Relaxed structures: Fm-3m SnTe(111) on Fd-3m Si(111)

6 cells of SnTe(111) on 8 of Si(111), with [11-2] along [10-1]; the film is strained by −1.0% and −1.0% in the plane and +1.3% along its normal. The learned potential PET-MAD placed the film on the substrate, for up to three pairs of terminations. DFT then relaxed up to 6 Å on each side of the interface, with the rest of the substrate held and the rest of the film rigid, and the same atoms of each slab alone.

The interface (8 H, 128 Si, 42 Sn and 42 Te atoms), relaxed in r2SCAN+rVV10:
220
Lattice="7.6806 0 0 0 13.3032 0 0 0 67.2" pbc="T T F"
H 0.012 0.006 7.68
H 3.852 0.006 7.68
H 1.932 3.332 7.68
H 5.772 3.332 7.68
H 0.012 6.657 7.68
H 3.852 6.657 7.68
H 1.932 9.983 7.68
H 5.772 9.983 7.68
Si 0.009 0.004 9.174
Si 3.849 0.004 9.174
Si 1.929 3.33 9.174
Si 5.769 3.33 9.174
Si 0.009 6.655 9.174
Si 3.849 6.655 9.174
Si 1.929 9.981 9.174
Si 5.769 9.981 9.174
Si 1.928 1.111 9.93
Si 5.768 1.111 9.93
Si 0.008 4.437 9.93
Si 3.848 4.437 9.93
Si 1.928 7.763 9.93
Si 5.768 7.763 9.93
Si 0.008 11.088 9.93
Si 3.848 11.088 9.93
Si 1.929 1.112 12.279
Si 5.77 1.112 12.279
Si 0.009 4.438 12.279
Si 3.85 4.438 12.279
Si 1.929 7.764 12.279
Si 5.77 7.764 12.279
Si 0.009 11.09 12.279
Si 3.85 11.09 12.279
Si 0.01 2.22 13.058
Si 3.85 2.22 13.058
Si 1.93 5.546 13.058
Si 5.77 5.546 13.058
Si 0.01 8.872 13.058
Si 3.85 8.872 13.058
Si 1.93 12.198 13.058
Si 5.77 12.198 13.058
Si 0 2.217 15.405
Si 3.84 2.217 15.405
Si 1.92 5.543 15.405
Si 5.76 5.543 15.405
Si 0 8.869 15.405
Si 3.84 8.869 15.405
Si 1.92 12.195 15.405
Si 5.76 12.195 15.405
Si 0 0 16.189
Si 3.84 0 16.189
Si 1.92 3.326 16.189
Si 5.76 3.326 16.189
Si 0 6.652 16.189
Si 3.84 6.652 16.189
Si 1.92 9.977 16.189
Si 5.76 9.977 16.189
Si 0 0 18.541
Si 3.84 0 18.541
Si 1.92 3.326 18.541
Si 5.76 3.326 18.541
Si 0 6.652 18.541
Si 3.84 6.652 18.541
Si 1.92 9.977 18.541
Si 5.76 9.977 18.541
Si 1.92 1.109 19.325
Si 5.76 1.109 19.325
Si 0 4.434 19.325
Si 3.84 4.434 19.325
Si 1.92 7.76 19.325
Si 5.76 7.76 19.325
Si 0 11.086 19.325
Si 3.84 11.086 19.325
Si 1.92 1.109 21.676
Si 5.76 1.109 21.676
Si 0 4.434 21.676
Si 3.84 4.434 21.676
Si 1.92 7.76 21.676
Si 5.76 7.76 21.676
Si 0 11.086 21.676
Si 3.84 11.086 21.676
Si 0 2.217 22.46
Si 3.84 2.217 22.46
Si 1.92 5.543 22.46
Si 5.76 5.543 22.46
Si 0 8.869 22.46
Si 3.84 8.869 22.46
Si 1.92 12.195 22.46
Si 5.76 12.195 22.46
Si 0 2.217 24.812
Si 3.84 2.217 24.812
Si 1.92 5.543 24.812
Si 5.76 5.543 24.812
Si 0 8.869 24.812
Si 3.84 8.869 24.812
Si 1.92 12.195 24.812
Si 5.76 12.195 24.812
Si 0 0 25.596
Si 3.84 0 25.596
Si 1.92 3.326 25.596
Si 5.76 3.326 25.596
Si 0 6.652 25.596
Si 3.84 6.652 25.596
Si 1.92 9.977 25.596
Si 5.76 9.977 25.596
Si 3.785 6.649 27.93
Si 0.048 6.653 27.929
Si 5.773 10.036 27.937
Si 0.032 0.007 27.989
Si 3.805 0.015 27.976
Si 1.914 3.331 27.965
Si 5.757 3.348 27.95
Si 1.903 9.963 27.971
Si 5.755 7.768 28.465
Si 5.758 1.112 28.683
Si 3.831 4.449 28.74
Si 7.678 4.456 28.734
Si 3.819 11.088 28.726
Si 1.918 7.773 28.84
Si 0.017 11.099 28.821
Si 1.919 1.15 28.874
Si 5.757 7.776 30.738
Si 5.765 1.138 31.033
Si 0.072 4.536 31.081
Si 3.752 4.526 31.093
Si 3.842 11.023 31.083
Si 1.917 7.635 31.244
Si 0.009 11.018 31.231
Si 1.923 1.152 31.328
Si 5.745 5.627 31.695
Si 3.915 8.781 31.826
Si 5.736 12.204 31.789
Si 3.924 2.321 31.891
Si 7.606 2.331 31.886
Si 7.59 8.743 31.863
Si 1.966 12.165 31.969
Si 1.912 5.494 32.212
Sn 5.74 7.698 33.591
Sn 5.799 3.064 33.782
Sn 5.108 12.08 34.322
Te 2.288 12.051 34.52
Te 2.333 7.574 35.637
Te 2.309 3.243 35.67
Te 6.243 5.342 35.745
Te 6.168 0.982 35.797
Te 6.177 9.871 35.8
Sn 3.579 5.394 37.287
Sn 3.473 1.177 37.413
Sn 0.028 7.53 37.429
Sn 3.534 9.645 37.391
Sn 7.658 3.289 37.494
Sn 7.367 12.01 37.809
Te 0.975 0.979 39.446
Te 4.759 3.103 39.364
Te 0.967 5.42 39.367
Te 4.753 7.715 39.358
Te 0.959 9.794 39.401
Te 4.899 12.057 39.417
Sn 6.09 0.967 41.212
Sn 2.249 3.184 41.212
Sn 6.09 5.402 41.212
Sn 2.249 7.619 41.212
Sn 6.09 9.836 41.212
Sn 2.249 12.053 41.212
Te 3.53 0.967 43.065
Te 7.37 3.184 43.065
Te 3.53 5.402 43.065
Te 7.37 7.619 43.065
Te 3.53 9.836 43.065
Te 7.37 12.053 43.065
Sn 0.969 0.967 44.919
Sn 4.81 3.184 44.919
Sn 0.969 5.402 44.919
Sn 4.81 7.619 44.919
Sn 0.969 9.836 44.919
Sn 4.81 12.053 44.919
Te 6.09 0.967 46.772
Te 2.249 3.184 46.772
Te 6.09 5.402 46.772
Te 2.249 7.619 46.772
Te 6.09 9.836 46.772
Te 2.249 12.053 46.772
Sn 3.53 0.967 48.625
Sn 7.37 3.184 48.625
Sn 3.53 5.402 48.625
Sn 7.37 7.619 48.625
Sn 3.53 9.836 48.625
Sn 7.37 12.053 48.625
Te 0.969 0.967 50.478
Te 4.81 3.184 50.478
Te 0.969 5.402 50.478
Te 4.81 7.619 50.478
Te 0.969 9.836 50.478
Te 4.81 12.053 50.478
Sn 6.09 0.967 52.332
Sn 2.249 3.184 52.332
Sn 6.09 5.402 52.332
Sn 2.249 7.619 52.332
Sn 6.09 9.836 52.332
Sn 2.249 12.053 52.332
Te 3.488 0.968 54.151
Te 7.377 3.185 54.234
Te 3.488 5.402 54.151
Te 7.377 7.619 54.234
Te 3.488 9.837 54.151
Te 7.377 12.054 54.234
Sn 1.013 0.966 55.908
Sn 1.013 5.4 55.908
Sn 1.013 9.835 55.908
Sn 4.857 3.191 56.226
Sn 4.857 7.626 56.226
Sn 4.857 12.06 56.226
Te 6.048 0.971 57.925
Te 6.048 5.405 57.925
Te 6.048 9.839 57.925
Te 2.254 3.188 58.008
Te 2.254 7.622 58.008
Te 2.254 12.057 58.008
Sn 3.593 0.97 59.48
Sn 3.593 5.405 59.48
Sn 3.593 9.839 59.48

The strained slab of Fm-3m SnTe(111) alone (42 Sn and 42 Te atoms), relaxed in r2SCAN+rVV10:
84
Lattice="7.6806 0 0 0 13.3032 0 0 0 40.32" pbc="T T F"
Sn 4.76 3.236 7.559
Sn 4.76 7.671 7.559
Sn 4.76 12.105 7.559
Te 6.15 1.02 8.984
Te 2.257 3.237 9.025
Te 6.15 5.454 8.984
Te 2.257 7.672 9.025
Te 6.15 9.888 8.984
Te 2.257 12.106 9.025
Sn 3.495 1.021 10.707
Sn 3.495 5.455 10.707
Sn 3.495 9.889 10.707
Sn 7.358 3.235 11.069
Sn 7.358 7.67 11.069
Sn 7.358 12.104 11.069
Te 1 1.019 12.714
Te 1 5.453 12.714
Te 1 9.888 12.714
Te 4.842 3.236 12.774
Te 4.842 7.67 12.774
Te 4.842 12.105 12.774
Sn 6.107 1.018 14.597
Sn 2.266 3.235 14.597
Sn 6.107 5.452 14.597
Sn 2.266 7.669 14.597
Sn 6.107 9.886 14.597
Sn 2.266 12.104 14.597
Te 3.546 1.018 16.451
Te 7.387 3.235 16.451
Te 3.546 5.452 16.451
Te 7.387 7.669 16.451
Te 3.546 9.886 16.451
Te 7.387 12.104 16.451
Sn 0.986 1.018 18.304
Sn 4.827 3.235 18.304
Sn 0.986 5.452 18.304
Sn 4.827 7.669 18.304
Sn 0.986 9.886 18.304
Sn 4.827 12.104 18.304
Te 6.107 1.018 20.157
Te 2.266 3.235 20.157
Te 6.107 5.452 20.157
Te 2.266 7.669 20.157
Te 6.107 9.886 20.157
Te 2.266 12.104 20.157
Sn 3.546 1.018 22.01
Sn 7.387 3.235 22.01
Sn 3.546 5.452 22.01
Sn 7.387 7.669 22.01
Sn 3.546 9.886 22.01
Sn 7.387 12.104 22.01
Te 0.986 1.018 23.864
Te 4.827 3.235 23.864
Te 0.986 5.452 23.864
Te 4.827 7.669 23.864
Te 0.986 9.886 23.864
Te 4.827 12.104 23.864
Sn 6.107 1.018 25.717
Sn 2.266 3.235 25.717
Sn 6.107 5.452 25.717
Sn 2.266 7.669 25.717
Sn 6.107 9.886 25.717
Sn 2.266 12.104 25.717
Te 3.505 1.018 27.536
Te 3.505 5.453 27.536
Te 3.505 9.887 27.536
Te 7.394 3.235 27.619
Te 7.394 7.67 27.619
Te 7.394 12.104 27.619
Sn 1.03 1.016 29.293
Sn 1.03 5.45 29.293
Sn 1.03 9.885 29.293
Sn 4.874 3.242 29.611
Sn 4.874 7.676 29.611
Sn 4.874 12.11 29.611
Te 6.064 1.021 31.311
Te 6.064 5.455 31.311
Te 6.064 9.89 31.311
Te 2.271 3.238 31.393
Te 2.271 7.673 31.393
Te 2.271 12.107 31.393
Sn 3.61 1.021 32.865
Sn 3.61 5.455 32.865
Sn 3.61 9.89 32.865
